Relaxed surfaces of TaNiB2 (C2/m)

Miller indices refer to the conventional cell with roughly a = 9.1 Å, b = 3.2 Å, c = 5.4 Å, beta = 105.6°. A slab's termination, or an adsorbate's site, needn't be the most stable one. Unless it was free, the lattice is the bulk crystal's, which may come from another functional.

A (100) slab (12 B, 6 Ni and 6 Ta atoms), relaxed in PBEsol:
24
Lattice="3.2164 0 0 0 5.3669 0 0 0 27.022" pbc="T T F"
Ni 0 2.749 7.489
Ta 0 0.066 8.321
B 1.608 1.839 8.334
B 1.608 3.672 8.329
B 1.608 4.548 9.841
B 1.608 0.989 9.888
Ta 0 2.748 10.066
Ni 0 0.153 10.837
Ni 1.608 3.939 11.819
Ta 1.608 1.347 12.582
B 0 3.122 12.751
B 0 4.899 12.802
B 0 0.468 14.22
B 0 2.245 14.271
Ta 1.608 4.019 14.44
Ni 1.608 1.428 15.203
Ni 0 5.214 16.185
Ta 0 2.619 16.956
B 1.608 4.378 17.134
B 1.608 0.819 17.181
B 1.608 1.695 18.693
B 1.608 3.528 18.688
Ta 0 5.301 18.701
Ni 0 2.618 19.533

A (11-2) slab (20 B, 10 Ni and 10 Ta atoms), relaxed in PBEsol:
40
Lattice="4.83 0 0 1.2723 7.5847 0 0 0 23.8771" pbc="T T F"
B 0.393 1.264 7.539
B 1.88 4.413 7.526
Ni 5.143 3.217 7.842
Ni 5.16 5.625 7.778
Ta 2.666 2.115 7.929
B 3.99 0.1 8
B 3.469 4.447 8.047
Ta 2.675 6.755 7.97
B 3.969 3.459 9.501
B 5.661 6.65 9.469
Ni 2.791 0.294 9.787
Ta 0.301 1.394 9.92
Ta 1.655 4.364 9.925
Ni 4.046 5.432 9.931
B 2.827 2.306 10.2
B 2.367 6.698 10.242
B 3.335 1.286 11.571
B 2.893 5.685 11.601
Ni 1.683 2.541 11.878
Ta 4.062 3.617 11.941
Ta 5.418 6.603 11.936
Ni 1.695 0.095 11.999
B 4.873 1.35 12.306
B 1.757 4.535 12.276
B 2.283 3.522 13.636
B 0.552 0.329 13.678
Ni 5.434 4.788 13.947
Ta 3.077 1.242 13.957
Ta 2.996 5.856 13.953
Ni 0.587 2.341 14.09
B 3.819 3.57 14.408
B 5.512 6.761 14.376
B 1.181 5.773 15.83
Ta 0.712 0.52 15.948
B 4.218 2.536 15.877
Ta 1.976 3.465 15.907
Ni 4.337 7.003 16.035
Ni 4.321 4.595 16.099
B 2.985 1.372 16.338
B 2.771 5.807 16.351

A (31-1) slab (20 B, 10 Ni and 10 Ta atoms), relaxed in PBEsol:
40
Lattice="6.2012 0 0 2.7079 5.6406 0 0 0 24.5989" pbc="T T F"
Ni 4.18 0.83 7.554
B 3.738 3.005 7.589
B 0.928 1.639 7.788
B 2.542 1.824 7.934
Ta 7.793 3.982 8.08
Ta 4.642 5.107 8.134
B 6.028 0.508 8.336
Ni 5.53 2.631 8.406
Ni 3.389 2.981 9.619
B 2.902 5.117 9.689
B 6.311 3.912 9.836
Ta 4.258 0.574 10.098
Ta 1.108 1.686 10.199
B 7.975 3.951 10.432
B 5.175 2.771 10.569
Ni 4.701 4.847 10.668
B 5.556 1.7 11.849
Ni 2.543 5.281 11.767
B 2.774 0.507 12.015
Ta 3.416 2.806 12.272
Ta 6.484 3.897 12.327
B 4.419 0.556 12.584
B 4.344 5.004 12.75
Ni 1.156 1.423 12.832
Ni 5.199 1.856 13.931
B 4.725 3.933 14.03
B 1.925 2.752 14.167
Ta 2.591 5.018 14.4
Ta 2.934 0.489 14.501
B 3.589 2.791 14.763
B 0.797 1.587 14.91
Ni 6.511 3.723 14.98
Ni 4.37 4.073 16.193
B 1.165 0.555 16.263
Ta 5.258 1.596 16.465
Ta 2.107 2.722 16.519
B 7.358 4.88 16.665
B 2.771 5.064 16.811
Ni 3.012 0.233 17.045
B 6.162 3.699 17.01

A (310) slab (20 B, 10 Ni and 10 Ta atoms), relaxed in PBEsol:
40
Lattice="5.3669 0 0 1.2743 6.5112 0 0 0 24.6593" pbc="T T F"
B 0.522 0.444 7.561
B 2.155 0.438 7.567
Ni 1.387 2.272 7.821
Ta 2.597 4.701 7.855
Ni 5.224 4.172 8.154
Ta 4.028 1.789 8.416
B 6.143 5.999 8.427
B 4.39 5.975 8.531
B 2.251 2.891 9.566
B 5.838 2.852 9.595
Ta 1.358 0.55 9.888
Ni 1.392 4.697 10.023
Ni 3.951 0.045 10.33
Ta 4.02 4.21 10.538
B 3.13 1.876 10.695
B 4.906 1.898 10.673
B 5.835 5.249 11.81
B 2.242 5.283 11.784
Ta 1.352 2.947 11.933
Ni 0.128 0.581 12.193
Ni 3.965 2.441 12.466
Ta 2.741 0.074 12.726
B 4.899 4.284 12.849
B 3.125 4.25 12.875
B 0.963 1.146 13.964
B 4.554 1.124 13.986
Ta 1.347 5.323 14.121
Ni 5.509 2.976 14.329
Ni 3.975 4.836 14.637
Ta 2.734 2.472 14.771
B 1.842 0.131 15.093
B 3.621 0.169 15.064
B 0.977 3.558 16.128
Ta 5.431 1.233 16.243
B 4.591 3.534 16.232
Ni 5.51 5.361 16.505
Ni 2.705 0.749 16.839
Ta 2.77 4.832 16.805
B 1.937 2.584 17.092
B 3.57 2.577 17.099
